Relaxed surfaces of La2CoHfO6 (P21/c)

Miller indices refer to the conventional cell with roughly a = 8.1 Å, b = 5.7 Å, c = 5.8 Å, beta = 90.3°. A slab's termination, or an adsorbate's site, needn't be the most stable one. Unless it was free, the lattice is the bulk crystal's, which may come from another functional.

A (11-1) slab with O2H added as an adsorbate (Co12HHf12La24O74, net moment 1 μB), relaxed in r2SCAN+U with the first 34 atoms held:
123
Lattice="8.0366 0 0 0.4441 18.3822 0 0 0 26.4134" pbc="T T F"
O 6.053 0.544 6.738
O 2.258 9.735 6.738
O 1.838 6.46 7.161
O 6.076 15.651 7.16
La 7.781 1.839 7.549
La 3.985 11.029 7.549
O 1.906 0.808 7.617
O 6.146 10 7.622
La 4.124 1.718 7.654
La 0.328 10.909 7.654
O 6.712 6.163 7.794
O 4.396 7.74 7.762
O 2.916 15.354 7.793
O 0.599 16.932 7.762
O 5.836 3.261 7.959
Hf 2.4 8.11 7.986
O 2.04 12.452 7.959
Hf 6.64 17.301 7.986
Hf 6.334 8.033 8.21
Hf 2.538 17.225 8.209
O 2.693 3.72 8.27
O 6.933 12.912 8.27
La 4.478 5.262 8.582
La 0.683 14.453 8.584
O 0.325 8.587 8.656
O 4.564 17.779 8.656
La 0.692 5.37 8.761
La 4.933 14.56 8.761
O 6.794 0.68 9.296
O 2.997 9.871 9.296
O 0.197 3.18 9.734
O 2.652 6.854 9.731
O 4.437 12.372 9.734
O 6.892 16.045 9.731
Co 2.233 2.744 9.935
Co 6.476 11.938 9.939
Co 6.196 2.729 9.957
Co 2.396 11.92 9.96
O 4.186 2.136 10.131
O 0.387 11.323 10.135
O 6.037 7.848 10.193
O 2.241 17.033 10.191
O 5.638 4.769 10.608
O 1.837 13.954 10.611
La 3.87 0.021 11.09
La 8.113 9.207 11.094
La 7.934 0.047 11.199
O 2.486 4.394 11.236
O 0.221 6.13 11.179
La 4.135 9.24 11.206
O 6.729 13.585 11.248
O 4.462 15.307 11.18
O 1.782 1.459 11.497
O 6.027 10.648 11.503
Hf 2.27 6.391 11.706
Hf 6.255 6.386 11.73
Hf 2.46 15.576 11.727
Hf 6.509 15.587 11.713
O 6.497 2.163 11.95
O 2.694 11.346 11.955
O 1.997 8.383 12.206
O 6.243 17.583 12.169
La 0.362 3.595 12.252
O 4.267 6.736 12.256
La 4.601 12.787 12.252
O 0.473 15.926 12.262
La 4.353 3.503 12.408
La 0.552 12.692 12.418
O 6.829 7.979 12.906
O 3.04 17.164 12.901
O 6.45 4.957 13.289
O 2.657 14.139 13.281
O 4.12 1.386 13.441
Co 6.043 0.842 13.484
Co 2.077 0.899 13.484
Co 2.256 10.038 13.512
Co 6.315 10.103 13.488
O 0.335 10.569 13.472
O 1.833 5.832 13.625
O 6.077 15.063 13.645
O 0.013 0.515 13.711
O 4.248 9.714 13.715
O 1.684 2.938 14.042
O 5.941 12.153 14.034
La 4.001 7.471 14.702
La 8.252 16.676 14.703
O 4.163 4.429 14.796
La 0.235 7.332 14.811
O 0.363 13.663 14.795
La 4.46 16.56 14.835
O 6.224 18.152 15.142
O 2.005 8.913 15.197
Hf 6.174 4.676 15.278
Hf 2.379 13.876 15.261
O 2.246 0.246 15.386
Hf 2.16 4.543 15.38
O 6.468 9.475 15.397
Hf 6.4 13.756 15.395
O 0.117 4.784 15.539
O 4.358 13.974 15.555
La 0.326 1.739 15.908
O 6.192 2.777 15.94
O 5.999 6.575 15.902
La 4.568 10.957 15.913
O 2.387 11.96 15.873
O 2.204 15.777 15.887
La 4.092 1.584 16.009
La 0.292 10.784 16.016
O 2.411 6.398 16.189
O 6.652 15.611 16.23
O 2.267 2.996 16.685
O 6.521 12.193 16.674
Co 6.194 8.289 16.948
O 4.215 8.791 16.877
O 8.469 17.96 16.939
Co 2.435 17.455 17.003
Co 2.209 8.2 17.094
O 0.237 8.544 17.069
Co 6.475 17.373 17.077
O 4.477 17.739 17.145
H 2.062 5.862 18.774
O 2.485 7.674 18.815
O 1.618 6.638 19.159

A (11-1) slab with O2H added as an adsorbate (Co12HHf12La24O74, net moment 1 μB), relaxed in r2SCAN+U with the first 34 atoms held:
123
Lattice="8.0366 0 0 0.4441 18.3822 0 0 0 26.4134" pbc="T T F"
O 6.053 0.544 6.738
O 2.258 9.735 6.738
O 1.838 6.46 7.161
O 6.076 15.651 7.16
La 7.781 1.839 7.549
La 3.985 11.029 7.549
O 1.906 0.808 7.617
O 6.146 10 7.622
La 4.124 1.718 7.654
La 0.328 10.909 7.654
O 6.712 6.163 7.794
O 4.396 7.74 7.762
O 2.916 15.354 7.793
O 0.599 16.932 7.762
O 5.836 3.261 7.959
Hf 2.4 8.11 7.986
O 2.04 12.452 7.959
Hf 6.64 17.301 7.986
Hf 6.334 8.033 8.21
Hf 2.538 17.225 8.209
O 2.693 3.72 8.27
O 6.933 12.912 8.27
La 4.478 5.262 8.582
La 0.683 14.453 8.584
O 0.325 8.587 8.656
O 4.564 17.779 8.656
La 0.692 5.37 8.761
La 4.933 14.56 8.761
O 6.794 0.68 9.296
O 2.997 9.871 9.296
O 0.197 3.18 9.734
O 2.652 6.854 9.731
O 4.437 12.372 9.734
O 6.892 16.045 9.731
Co 2.232 2.746 9.935
Co 6.474 11.939 9.939
Co 6.193 2.73 9.957
Co 2.402 11.917 9.96
O 4.182 2.137 10.132
O 0.389 11.329 10.135
O 6.035 7.846 10.187
O 2.245 17.034 10.191
O 5.63 4.767 10.597
O 1.845 13.955 10.608
La 3.876 0.02 11.09
La 8.12 9.211 11.086
La 7.935 0.048 11.196
O 2.482 4.395 11.249
O 0.223 6.119 11.191
La 4.131 9.238 11.216
O 6.73 13.584 11.249
O 4.468 15.306 11.191
O 1.784 1.461 11.498
O 6.021 10.651 11.505
Hf 2.274 6.392 11.716
Hf 6.246 6.38 11.711
Hf 2.464 15.578 11.726
Hf 6.514 15.586 11.714
O 6.494 2.16 11.945
O 2.711 11.333 11.953
O 4.269 6.74 12.249
O 1.984 8.382 12.225
O 6.249 17.583 12.17
La 0.363 3.584 12.259
La 4.603 12.781 12.256
O 0.48 15.93 12.257
La 4.339 3.497 12.413
La 0.563 12.697 12.411
O 6.827 7.989 12.87
O 3.042 17.165 12.9
O 6.445 4.935 13.258
O 2.649 14.136 13.28
O 4.123 1.38 13.441
Co 6.047 0.848 13.488
Co 2.082 0.904 13.484
Co 2.266 10.035 13.538
Co 6.324 10.111 13.48
O 0.359 10.584 13.452
O 0.016 0.535 13.709
O 1.863 5.872 13.661
O 4.247 9.698 13.735
O 6.119 15.069 13.655
O 1.721 2.957 14.037
O 5.929 12.153 14.047
La 0.194 7.374 14.746
La 3.99 7.471 14.745
La 8.248 16.687 14.694
O 4.155 4.45 14.813
O 0.371 13.581 14.828
La 4.46 16.558 14.833
O 6.231 18.14 15.138
Hf 6.177 4.658 15.238
O 1.98 8.977 15.271
O 6.595 9.463 15.346
Hf 2.389 13.876 15.261
O 2.243 0.244 15.382
Hf 2.154 4.552 15.407
Hf 6.397 13.755 15.405
O 0.118 4.74 15.517
O 4.366 14.04 15.548
O 6.028 6.562 15.807
La 0.33 1.748 15.907
O 6.185 2.751 15.899
La 4.587 10.899 15.935
O 2.436 11.966 15.877
O 2.185 15.778 15.881
La 4.088 1.579 16.009
La 0.308 10.846 15.989
O 6.686 15.603 16.241
O 2.38 6.417 16.277
O 2.269 2.986 16.682
O 6.515 12.192 16.686
O 4.375 8.741 16.772
Co 6.25 8.23 16.929
O 8.469 17.971 16.944
Co 2.427 17.452 16.997
O 8.217 8.375 17.091
Co 6.481 17.367 17.074
O 4.477 17.73 17.138
Co 2.037 8.12 17.169
O 2.72 8.635 18.802
O 1.727 8.182 19.743
H 2.294 7.737 20.387

A (11-1) slab with O2H added as an adsorbate (Co12HHf12La24O74, net moment 3 μB), relaxed in r2SCAN+U with the first 34 atoms held:
123
Lattice="8.0366 0 0 0.4441 18.3822 0 0 0 26.4134" pbc="T T F"
O 6.053 0.544 6.738
O 2.258 9.735 6.738
O 1.838 6.46 7.161
O 6.076 15.651 7.16
La 7.781 1.839 7.549
La 3.985 11.029 7.549
O 1.906 0.808 7.617
O 6.146 10 7.622
La 4.124 1.718 7.654
La 0.328 10.909 7.654
O 6.712 6.163 7.794
O 4.396 7.74 7.762
O 2.916 15.354 7.793
O 0.599 16.932 7.762
O 5.836 3.261 7.959
Hf 2.4 8.11 7.986
O 2.04 12.452 7.959
Hf 6.64 17.301 7.986
Hf 6.334 8.033 8.21
Hf 2.538 17.225 8.209
O 2.693 3.72 8.27
O 6.933 12.912 8.27
La 4.478 5.262 8.582
La 0.683 14.453 8.584
O 0.325 8.587 8.656
O 4.564 17.779 8.656
La 0.692 5.37 8.761
La 4.933 14.56 8.761
O 6.794 0.68 9.296
O 2.997 9.871 9.296
O 0.197 3.18 9.734
O 2.652 6.854 9.731
O 4.437 12.372 9.734
O 6.892 16.045 9.731
Co 2.234 2.745 9.936
Co 6.477 11.938 9.938
Co 6.195 2.729 9.958
Co 2.397 11.921 9.96
O 4.185 2.137 10.134
O 0.389 11.323 10.134
O 6.038 7.847 10.19
O 2.241 17.036 10.192
O 5.638 4.767 10.605
O 1.836 13.956 10.613
La 3.872 0.021 11.092
La 8.117 9.207 11.093
La 7.933 0.05 11.201
O 2.487 4.395 11.235
O 0.223 6.131 11.177
La 4.14 9.242 11.199
O 6.731 13.585 11.249
O 4.462 15.308 11.181
O 1.782 1.464 11.504
O 6.032 10.649 11.5
Hf 2.27 6.393 11.708
Hf 6.258 6.385 11.722
Hf 2.46 15.576 11.728
Hf 6.51 15.587 11.714
O 6.499 2.164 11.951
O 2.692 11.349 11.955
O 4.27 6.734 12.247
O 2.002 8.385 12.204
O 6.243 17.584 12.172
La 0.368 3.594 12.255
La 4.602 12.786 12.254
O 0.474 15.93 12.263
La 4.351 3.505 12.41
La 0.552 12.69 12.421
O 6.818 7.981 12.899
O 3.041 17.165 12.903
O 6.454 4.949 13.279
O 2.659 14.14 13.283
O 4.121 1.39 13.444
Co 6.046 0.847 13.491
Co 2.08 0.905 13.488
Co 2.26 10.041 13.511
Co 6.323 10.1 13.487
O 0.337 10.563 13.478
O 1.835 5.83 13.626
O 6.076 15.056 13.643
O 0.016 0.525 13.717
O 4.258 9.724 13.701
O 5.945 12.151 14.034
O 1.7 2.958 14.051
La 4.045 7.491 14.676
La 8.253 16.675 14.706
O 4.162 4.463 14.803
La 0.235 7.35 14.817
O 0.364 13.668 14.794
La 4.463 16.55 14.833
O 6.222 18.142 15.14
O 2.039 8.93 15.193
Hf 6.181 4.672 15.262
Hf 2.38 13.87 15.263
O 2.247 0.25 15.39
Hf 2.161 4.558 15.386
O 6.464 9.445 15.395
Hf 6.403 13.745 15.396
O 0.122 4.78 15.551
O 4.359 13.968 15.555
La 0.335 1.747 15.912
O 6.193 2.763 15.901
O 6.005 6.57 15.874
La 4.569 10.938 15.909
O 2.387 11.952 15.871
O 2.206 15.774 15.888
La 4.093 1.58 16.014
La 0.295 10.756 16.025
O 2.382 6.458 16.191
O 6.653 15.604 16.229
O 2.276 3.004 16.681
O 6.521 12.176 16.669
O 4.215 8.743 16.855
O 8.468 17.961 16.938
Co 2.26 8.176 17.048
Co 6.233 8.235 16.975
O 0.258 8.497 17.023
Co 2.437 17.453 17.002
Co 6.475 17.368 17.075
O 4.477 17.737 17.147
O 2.537 7.755 18.754
H 1.934 6.023 19.073
O 1.524 6.884 19.244

A (11-1) slab with O2H added as an adsorbate (Co12HHf12La24O74, net moment 3 μB), relaxed in r2SCAN+U with the first 34 atoms held:
123
Lattice="8.0366 0 0 0.4441 18.3822 0 0 0 26.4134" pbc="T T F"
O 6.053 0.544 6.738
O 2.258 9.735 6.738
O 1.838 6.46 7.161
O 6.076 15.651 7.16
La 7.781 1.839 7.549
La 3.985 11.029 7.549
O 1.906 0.808 7.617
O 6.146 10 7.622
La 4.124 1.718 7.654
La 0.328 10.909 7.654
O 6.712 6.163 7.794
O 4.396 7.74 7.762
O 2.916 15.354 7.793
O 0.599 16.932 7.762
O 5.836 3.261 7.959
Hf 2.4 8.11 7.986
O 2.04 12.452 7.959
Hf 6.64 17.301 7.986
Hf 6.334 8.033 8.21
Hf 2.538 17.225 8.209
O 2.693 3.72 8.27
O 6.933 12.912 8.27
La 4.478 5.262 8.582
La 0.683 14.453 8.584
O 0.325 8.587 8.656
O 4.564 17.779 8.656
La 0.692 5.37 8.761
La 4.933 14.56 8.761
O 6.794 0.68 9.296
O 2.997 9.871 9.296
O 0.197 3.18 9.734
O 2.652 6.854 9.731
O 4.437 12.372 9.734
O 6.892 16.045 9.731
Co 2.233 2.746 9.938
Co 6.474 11.947 9.939
Co 6.203 2.732 9.958
Co 2.389 11.924 9.963
O 4.192 2.147 10.137
O 0.373 11.319 10.13
O 6.036 7.853 10.185
O 2.222 17.049 10.181
O 5.649 4.797 10.604
O 1.818 13.955 10.609
La 3.88 0.021 11.085
La 8.147 9.197 11.092
O 4.454 15.336 11.133
La 7.927 0.045 11.212
O 2.472 4.403 11.241
O 0.224 6.189 11.23
La 4.148 9.241 11.203
O 6.73 13.569 11.237
O 1.781 1.459 11.491
O 6.042 10.654 11.57
Hf 2.279 6.406 11.719
Hf 6.247 6.404 11.728
Hf 2.454 15.584 11.686
Hf 6.504 15.566 11.711
O 6.508 2.156 11.946
O 2.687 11.357 11.948
O 4.273 6.732 12.241
O 2.053 8.409 12.208
O 6.214 17.542 12.227
La 0.372 3.593 12.272
La 4.626 12.767 12.28
O 0.461 15.916 12.273
La 4.342 3.505 12.409
La 0.525 12.638 12.442
O 6.721 8.096 12.889
O 3.021 17.188 12.866
O 2.736 14.2 13.238
O 6.447 4.952 13.261
O 8.259 10.47 13.305
O 4.132 1.377 13.425
Co 6.067 0.85 13.494
Co 2.083 0.912 13.471
Co 2.283 10.138 13.546
Co 6.346 10.095 13.462
O 5.936 14.911 13.588
O 0.03 0.507 13.707
O 1.916 5.861 13.661
O 4.408 9.755 13.681
O 1.696 2.94 14.045
O 6.098 12.027 13.968
La 3.997 7.493 14.676
La 4.497 16.613 14.74
La 8.341 16.663 14.735
O 4.174 4.351 14.817
La 0.233 7.385 14.812
O 0.38 13.798 14.798
O 2.026 8.925 15.093
O 2.363 11.789 15.091
Hf 2.428 13.818 15.142
O 6.246 18.16 15.138
Hf 6.192 4.66 15.243
O 6.575 9.521 15.249
O 2.275 0.245 15.363
Hf 2.176 4.587 15.427
Hf 6.419 13.727 15.381
O 0.135 4.78 15.512
O 4.363 13.666 15.613
O 5.986 6.556 15.798
O 2.339 15.758 15.815
La 0.362 1.742 15.908
O 6.231 2.755 15.922
La 4.584 10.957 15.905
La 4.103 1.628 15.986
La 0.365 10.723 16.113
O 6.589 15.598 16.156
O 2.447 6.422 16.266
O 2.27 2.992 16.687
O 6.593 12.185 16.658
O 4.35 8.76 16.818
Co 6.213 8.214 16.894
O 0.47 17.896 16.906
O 8.149 8.391 16.994
Co 2.504 17.426 16.97
Co 6.47 17.367 17.039
Co 2.287 8.285 17.079
O 4.503 17.758 17.138
O 1.895 10.051 17.977
O 2.917 11.128 17.99
H 3.194 11.089 18.912

A (11-1) slab with O2H added as an adsorbate (Co12HHf12La24O74, net moment 1 μB), relaxed in r2SCAN+U with the first 34 atoms held:
123
Lattice="8.0366 0 0 0.4441 18.3822 0 0 0 26.4134" pbc="T T F"
O 6.053 0.544 6.738
O 2.258 9.735 6.738
O 1.838 6.46 7.161
O 6.076 15.651 7.16
La 7.781 1.839 7.549
La 3.985 11.029 7.549
O 1.906 0.808 7.617
O 6.146 10 7.622
La 4.124 1.718 7.654
La 0.328 10.909 7.654
O 6.712 6.163 7.794
O 4.396 7.74 7.762
O 2.916 15.354 7.793
O 0.599 16.932 7.762
O 5.836 3.261 7.959
Hf 2.4 8.11 7.986
O 2.04 12.452 7.959
Hf 6.64 17.301 7.986
Hf 6.334 8.033 8.21
Hf 2.538 17.225 8.209
O 2.693 3.72 8.27
O 6.933 12.912 8.27
La 4.478 5.262 8.582
La 0.683 14.453 8.584
O 0.325 8.587 8.656
O 4.564 17.779 8.656
La 0.692 5.37 8.761
La 4.933 14.56 8.761
O 6.794 0.68 9.296
O 2.997 9.871 9.296
O 0.197 3.18 9.734
O 2.652 6.854 9.731
O 4.437 12.372 9.734
O 6.892 16.045 9.731
Co 2.231 2.748 9.934
Co 6.198 2.733 9.955
Co 2.382 11.93 9.97
Co 6.477 11.973 9.954
O 4.183 2.143 10.13
O 0.359 11.322 10.137
O 6.039 7.852 10.188
O 2.222 17.051 10.182
O 5.642 4.765 10.59
O 1.817 13.955 10.621
La 3.875 0.031 11.086
La 8.145 9.188 11.098
O 4.45 15.328 11.143
La 7.924 0.053 11.211
O 2.486 4.4 11.244
O 0.237 6.133 11.193
La 4.135 9.231 11.195
O 6.722 13.579 11.256
O 1.777 1.47 11.495
O 6.038 10.631 11.606
Hf 2.28 6.394 11.713
Hf 6.26 6.38 11.718
Hf 2.449 15.599 11.696
Hf 6.497 15.587 11.72
O 6.504 2.149 11.939
O 2.675 11.37 11.959
O 4.281 6.737 12.232
O 2.052 8.41 12.205
O 6.224 17.569 12.199
La 0.37 3.582 12.263
La 4.598 12.805 12.292
O 0.458 15.914 12.277
La 4.35 3.504 12.407
La 0.523 12.681 12.463
O 6.832 7.963 12.88
O 3.023 17.195 12.868
O 6.438 4.916 13.253
O 8.242 10.506 13.316
O 2.722 14.22 13.266
O 4.128 1.386 13.43
Co 2.078 0.92 13.479
Co 6.06 0.857 13.494
Co 6.328 10.121 13.466
Co 2.272 10.154 13.547
O 5.952 15.008 13.62
O 0.021 0.518 13.713
O 1.921 5.879 13.66
O 4.404 9.761 13.678
O 6.038 12.201 13.995
O 1.685 2.96 14.059
La 3.976 7.489 14.669
La 8.297 16.669 14.744
O 4.165 4.378 14.824
La 0.237 7.374 14.807
O 0.368 13.82 14.831
La 4.477 16.635 14.781
O 2.019 8.945 15.092
O 2.369 11.815 15.117
Hf 6.184 4.671 15.239
O 6.558 9.558 15.223
Hf 2.416 13.855 15.172
O 6.232 18.191 15.151
O 2.271 0.265 15.374
Hf 2.168 4.592 15.432
Hf 6.394 13.754 15.403
O 0.128 4.819 15.515
O 4.34 13.749 15.688
O 5.974 6.575 15.791
O 2.302 15.793 15.831
La 0.35 1.749 15.912
O 6.225 2.78 15.933
La 4.569 10.988 15.933
La 4.097 1.642 16
La 0.36 10.746 16.121
O 6.58 15.645 16.187
O 2.439 6.442 16.262
O 2.26 3.011 16.698
O 6.579 12.19 16.668
O 4.345 8.781 16.806
Co 6.197 8.216 16.894
O 0.458 17.933 16.925
O 8.126 8.438 16.99
Co 2.479 17.455 16.989
Co 2.282 8.304 17.075
Co 6.462 17.401 17.064
O 4.487 17.792 17.158
O 1.883 10.054 17.998
O 2.925 11.104 18.08
H 3.159 11.043 19.015

A (11-1) slab with O2H added as an adsorbate (Co12HHf12La24O74, net moment 1 μB), relaxed in r2SCAN+U with the first 34 atoms held:
123
Lattice="8.0366 0 0 0.4441 18.3822 0 0 0 26.4134" pbc="T T F"
O 6.053 0.544 6.738
O 2.258 9.735 6.738
O 1.838 6.46 7.161
O 6.076 15.651 7.16
La 7.781 1.839 7.549
La 3.985 11.029 7.549
O 1.906 0.808 7.617
O 6.146 10 7.622
La 4.124 1.718 7.654
La 0.328 10.909 7.654
O 6.712 6.163 7.794
O 4.396 7.74 7.762
O 2.916 15.354 7.793
O 0.599 16.932 7.762
O 5.836 3.261 7.959
Hf 2.4 8.11 7.986
O 2.04 12.452 7.959
Hf 6.64 17.301 7.986
Hf 6.334 8.033 8.21
Hf 2.538 17.225 8.209
O 2.693 3.72 8.27
O 6.933 12.912 8.27
La 4.478 5.262 8.582
La 0.683 14.453 8.584
O 0.325 8.587 8.656
O 4.564 17.779 8.656
La 0.692 5.37 8.761
La 4.933 14.56 8.761
O 6.794 0.68 9.296
O 2.997 9.871 9.296
O 0.197 3.18 9.734
O 2.652 6.854 9.731
O 4.437 12.372 9.734
O 6.892 16.045 9.731
Co 2.231 2.747 9.936
Co 6.474 11.95 9.944
Co 6.199 2.732 9.955
Co 2.388 11.93 9.963
O 4.187 2.144 10.133
O 0.362 11.321 10.132
O 6.037 7.858 10.187
O 2.222 17.053 10.183
O 5.645 4.78 10.596
O 1.824 13.96 10.611
La 3.875 0.028 11.087
La 8.165 9.192 11.094
O 4.45 15.332 11.139
La 7.925 0.052 11.213
O 2.481 4.397 11.244
O 0.231 6.15 11.207
La 4.124 9.244 11.209
O 6.721 13.577 11.241
O 1.778 1.467 11.495
O 6.038 10.648 11.599
Hf 2.281 6.395 11.717
Hf 6.255 6.397 11.719
Hf 2.451 15.597 11.694
Hf 6.501 15.581 11.713
O 6.503 2.152 11.942
O 2.695 11.375 11.94
O 4.278 6.737 12.238
O 2.046 8.399 12.198
O 6.219 17.56 12.209
La 0.368 3.589 12.264
La 4.602 12.811 12.276
O 0.458 15.917 12.273
La 4.351 3.505 12.405
La 0.54 12.683 12.446
O 6.792 8.026 12.876
O 3.024 17.188 12.873
O 6.441 4.933 13.256
O 0.298 10.529 13.325
O 2.712 14.204 13.255
O 4.127 1.384 13.429
Co 2.077 0.919 13.479
Co 6.058 0.852 13.494
Co 6.348 10.151 13.486
Co 2.272 10.145 13.559
O 5.938 14.967 13.6
O 0.021 0.512 13.711
O 1.916 5.871 13.664
O 4.294 9.777 13.702
O 6.061 12.123 13.978
O 1.675 2.955 14.061
La 3.993 7.51 14.671
La 8.307 16.667 14.742
O 4.165 4.352 14.821
La 0.223 7.354 14.832
O 0.362 13.843 14.792
La 4.481 16.617 14.772
O 1.989 8.943 15.142
O 6.232 18.174 15.145
Hf 6.18 4.662 15.239
O 6.528 9.512 15.224
O 2.338 11.831 15.236
Hf 2.407 13.854 15.17
O 2.27 0.256 15.374
Hf 2.171 4.587 15.43
Hf 6.402 13.745 15.385
O 0.126 4.808 15.523
O 4.348 13.74 15.627
O 5.968 6.561 15.785
O 2.306 15.781 15.844
La 0.352 1.746 15.913
O 6.226 2.766 15.932
La 4.098 1.634 15.996
La 4.527 10.978 15.952
La 0.348 10.713 16.147
O 6.578 15.622 16.177
O 2.437 6.442 16.264
O 2.263 3.006 16.698
O 6.572 12.185 16.65
O 4.364 8.773 16.79
Co 6.196 8.221 16.897
O 0.456 17.92 16.92
Co 2.283 8.293 17.048
O 8.097 8.414 16.995
Co 2.486 17.45 16.987
Co 6.462 17.386 17.057
O 4.492 17.779 17.155
O 1.914 10.005 17.966
O 2.964 11.039 18.139
H 3.223 10.877 19.055

A (11-1) slab with O2H added as an adsorbate (Co12HHf12La24O74, net moment 1 μB), relaxed in r2SCAN+U with the first 34 atoms held:
123
Lattice="8.0366 0 0 0.4441 18.3822 0 0 0 26.4134" pbc="T T F"
O 6.053 0.544 6.738
O 2.258 9.735 6.738
O 1.838 6.46 7.161
O 6.076 15.651 7.16
La 7.781 1.839 7.549
La 3.985 11.029 7.549
O 1.906 0.808 7.617
O 6.146 10 7.622
La 4.124 1.718 7.654
La 0.328 10.909 7.654
O 6.712 6.163 7.794
O 4.396 7.74 7.762
O 2.916 15.354 7.793
O 0.599 16.932 7.762
O 5.836 3.261 7.959
Hf 2.4 8.11 7.986
O 2.04 12.452 7.959
Hf 6.64 17.301 7.986
Hf 6.334 8.033 8.21
Hf 2.538 17.225 8.209
O 2.693 3.72 8.27
O 6.933 12.912 8.27
La 4.478 5.262 8.582
La 0.683 14.453 8.584
O 0.325 8.587 8.656
O 4.564 17.779 8.656
La 0.692 5.37 8.761
La 4.933 14.56 8.761
O 6.794 0.68 9.296
O 2.997 9.871 9.296
O 0.197 3.18 9.734
O 2.652 6.854 9.731
O 4.437 12.372 9.734
O 6.892 16.045 9.731
Co 2.235 2.741 9.932
Co 6.511 11.931 9.935
Co 6.203 2.73 9.956
Co 2.41 11.919 10.005
O 4.19 2.13 10.125
O 0.469 11.357 10.078
O 6.05 7.827 10.183
O 2.231 17.012 10.178
O 5.646 4.763 10.591
O 1.889 13.875 10.571
La 3.895 0.018 11.085
La 8.16 9.191 11.111
O 4.476 15.302 11.131
La 7.941 0.038 11.201
O 2.497 4.385 11.235
O 0.243 6.12 11.195
La 4.185 9.2 11.217
O 6.754 13.567 11.22
O 6.069 10.661 11.446
O 1.793 1.442 11.482
Hf 2.289 6.385 11.719
Hf 6.275 6.369 11.729
Hf 2.486 15.561 11.696
Hf 6.519 15.574 11.713
O 2.745 11.348 11.822
O 6.518 2.134 11.937
O 4.293 6.73 12.242
O 2.063 8.392 12.166
O 0.489 15.85 12.248
O 6.252 17.55 12.195
La 0.384 3.576 12.263
La 4.693 12.775 12.307
La 4.358 3.489 12.403
La 0.515 12.698 12.511
O 6.836 7.982 12.874
O 3.047 17.138 12.86
O 2.743 14.151 13.236
O 6.449 4.907 13.256
O 0.377 10.54 13.272
O 4.142 1.355 13.409
Co 6.081 0.836 13.487
Co 2.094 0.895 13.47
Co 2.302 10.116 13.531
Co 6.394 10.096 13.473
O 5.976 14.972 13.595
O 0.045 0.485 13.695
O 1.917 5.842 13.651
O 4.291 9.791 13.667
O 1.697 2.924 14.044
O 6.174 12.186 13.957
La 3.993 7.493 14.696
La 8.346 16.645 14.746
O 4.178 4.318 14.813
O 0.41 13.861 14.801
La 4.521 16.597 14.79
La 0.234 7.337 14.859
O 1.997 8.914 15.09
O 6.262 18.169 15.14
Hf 6.19 4.644 15.244
O 2.388 11.812 15.191
Hf 2.458 13.826 15.165
O 2.291 0.231 15.359
Hf 2.184 4.563 15.418
O 6.565 9.498 15.356
Hf 6.45 13.732 15.399
O 0.139 4.768 15.513
O 4.397 13.743 15.617
O 5.976 6.535 15.809
O 2.347 15.763 15.839
La 0.366 1.732 15.902
O 6.238 2.749 15.941
La 4.604 10.934 15.933
La 4.113 1.62 15.985
O 2.455 6.401 16.246
La 0.391 10.68 16.166
O 6.617 15.632 16.171
O 2.275 2.978 16.687
O 6.616 12.182 16.661
O 4.333 8.729 16.819
Co 6.24 8.217 16.935
O 0.488 17.907 16.917
Co 2.514 17.436 16.983
Co 2.296 8.264 17.103
O 8.196 8.352 17.054
Co 6.496 17.389 17.056
O 4.52 17.768 17.151
O 1.913 10.039 18.045
O 2.96 11.086 18.076
H 3.228 11.032 19.001
